Relaxed surfaces of Sc2RuPt (Fm-3m)

Miller indices refer to the conventional cell with roughly a = 6.5 Å. A slab's termination, or an adsorbate's site, needn't be the most stable one. Unless it was free, the lattice is the bulk crystal's, which may come from another functional.

A (110) slab (7 Pt, 7 Ru and 14 Sc atoms), relaxed in r2SCAN:
28
Lattice="4.563 0 0 0 6.4531 0 0 0 28.5891" pbc="T T F"
Sc 2.282 1.605 7.397
Sc 2.282 4.848 7.397
Ru 0 0 7.617
Pt 0 3.227 7.583
Pt 2.282 0 9.729
Sc 0 1.609 9.71
Ru 2.282 3.227 9.716
Sc 0 4.844 9.71
Ru 0 0 12.031
Sc 2.282 1.616 12
Pt 0 3.227 12.026
Sc 2.282 4.837 12
Pt 2.282 0 14.295
Sc 0 1.613 14.295
Ru 2.282 3.227 14.295
Sc 0 4.84 14.295
Ru 0 0 16.558
Sc 2.282 1.616 16.589
Pt 0 3.227 16.564
Sc 2.282 4.837 16.589
Pt 2.282 0 18.86
Sc 0 1.609 18.879
Ru 2.282 3.227 18.873
Sc 0 4.844 18.879
Ru 0 0 20.972
Pt 0 3.227 21.006
Sc 2.282 1.605 21.192
Sc 2.282 4.848 21.192

A (111) slab (8 Pt, 8 Ru and 16 Sc atoms), relaxed in r2SCAN:
32
Lattice="4.563 0 0 0 7.9034 0 0 0 29.8028" pbc="T T F"
Pt 0 2.603 7.84
Sc 2.282 1.226 8.345
Sc 0 5.33 8.372
Ru 2.282 3.984 9.336
Ru 0 7.855 9.382
Sc 2.282 6.568 10.157
Sc 0 2.629 10.325
Pt 2.282 1.302 11.181
Pt 0 5.271 11.17
Sc 2.282 3.959 12.09
Sc 0 7.884 12.092
Ru 2.282 6.574 13.037
Ru 0 2.639 13.077
Sc 2.282 1.313 13.962
Sc 0 5.27 13.975
Pt 0 -0.001 14.897
Pt 2.282 3.952 14.906
Sc 0 2.639 15.841
Sc 2.282 6.585 15.828
Ru 2.282 1.313 16.725
Ru 0 5.281 16.765
Sc 2.282 3.972 17.711
Sc 0 7.896 17.713
Pt 0 2.649 18.622
Pt 2.282 6.585 18.633
Sc 2.282 1.322 19.478
Sc 0 5.287 19.646
Ru 2.282 4 20.421
Ru 0 7.871 20.466
Sc 2.282 6.525 21.431
Sc 0 2.726 21.458
Pt 2.282 1.348 21.963

A (331) slab (14 Pt, 14 Ru and 28 Sc atoms), relaxed in r2SCAN:
56
Lattice="9.1261 0 0 2.2815 9.9449 0 0 0 25.2631" pbc="T T F"
Pt 4.561 2.809 7.733
Sc 2.133 1.643 7.9
Sc 6.989 1.643 7.898
Ru 4.561 0.012 8.388
Ru 9.123 0.018 8.413
Sc 4.59 8.366 8.519
Sc 9.1 8.355 8.527
Pt 2.277 6.773 9.043
Pt 6.848 6.775 9.036
Sc 9.132 5.107 9.153
Sc 4.557 5.162 9.156
Ru 2.255 3.628 9.688
Ru 6.868 3.64 9.682
Sc 4.563 2.041 10.138
Sc 9.123 2.095 10.076
Pt 2.276 0.502 10.43
Pt 6.848 0.505 10.427
Sc 2.281 8.864 10.767
Sc 6.844 8.865 10.766
Ru 4.567 7.306 11.117
Ru 9.122 7.297 11.112
Sc 2.276 5.755 11.488
Sc 6.85 5.752 11.49
Pt 4.564 4.234 11.862
Pt 9.125 4.227 11.856
Sc 2.276 2.642 12.27
Sc 6.85 2.641 12.271
Ru 9.126 1.054 12.608
Ru 4.563 1.039 12.655
Sc 4.569 9.397 12.993
Sc 9.121 9.397 12.992
Pt 2.28 7.805 13.401
Pt 6.846 7.811 13.407
Sc 4.568 6.283 13.775
Sc 9.121 6.287 13.774
Ru 2.278 4.732 14.146
Ru 6.848 4.741 14.151
Sc 4.563 3.175 14.496
Sc 9.127 3.174 14.497
Pt 2.287 1.592 14.833
Pt 6.841 1.589 14.836
Sc 9.126 0.053 15.125
Sc 6.848 9.944 15.187
Ru 4.59 8.411 15.575
Ru 9.103 8.398 15.581
Sc 2.287 6.876 16.107
Sc 6.839 6.932 16.11
Pt 4.567 5.266 16.22
Pt 9.122 5.263 16.227
Sc 2.255 3.673 16.744
Sc 6.87 3.683 16.736
Ru 4.566 2.075 16.85
Ru 9.128 2.082 16.875
Sc 2.43 0.45 17.363
Sc 6.7 0.451 17.365
Pt 2.284 9.23 17.53

A (211) slab (8 Pt, 8 Ru and 16 Sc atoms), relaxed in r2SCAN:
32
Lattice="4.563 0 0 0 11.1771 0 0 0 24.1207" pbc="T T F"
Sc 0 4.772 7.469
Sc 0 10.264 7.53
Pt 0 1.937 7.671
Ru 0 7.485 7.746
Sc 2.282 1.061 8.7
Ru 2.282 3.89 8.74
Sc 2.282 6.637 8.715
Pt 2.282 9.442 8.764
Ru 0 0.003 10.042
Sc 0 2.856 10.085
Pt 0 5.624 10.097
Sc 0 8.391 10.114
Pt 2.282 1.851 11.362
Sc 2.282 4.686 11.355
Ru 2.282 7.458 11.442
Sc 2.282 10.253 11.382
Sc 0 0.924 12.739
Ru 0 3.719 12.678
Sc 0 6.491 12.766
Pt 0 9.326 12.758
Sc 2.282 2.786 14.007
Pt 2.282 5.553 14.024
Sc 2.282 8.322 14.036
Ru 2.282 11.174 14.079
Pt 0 1.736 15.357
Sc 0 4.54 15.405
Ru 0 7.287 15.381
Sc 0 10.117 15.42
Ru 2.282 3.693 16.374
Pt 2.282 9.24 16.45
Sc 2.282 0.913 16.59
Sc 2.282 6.405 16.652
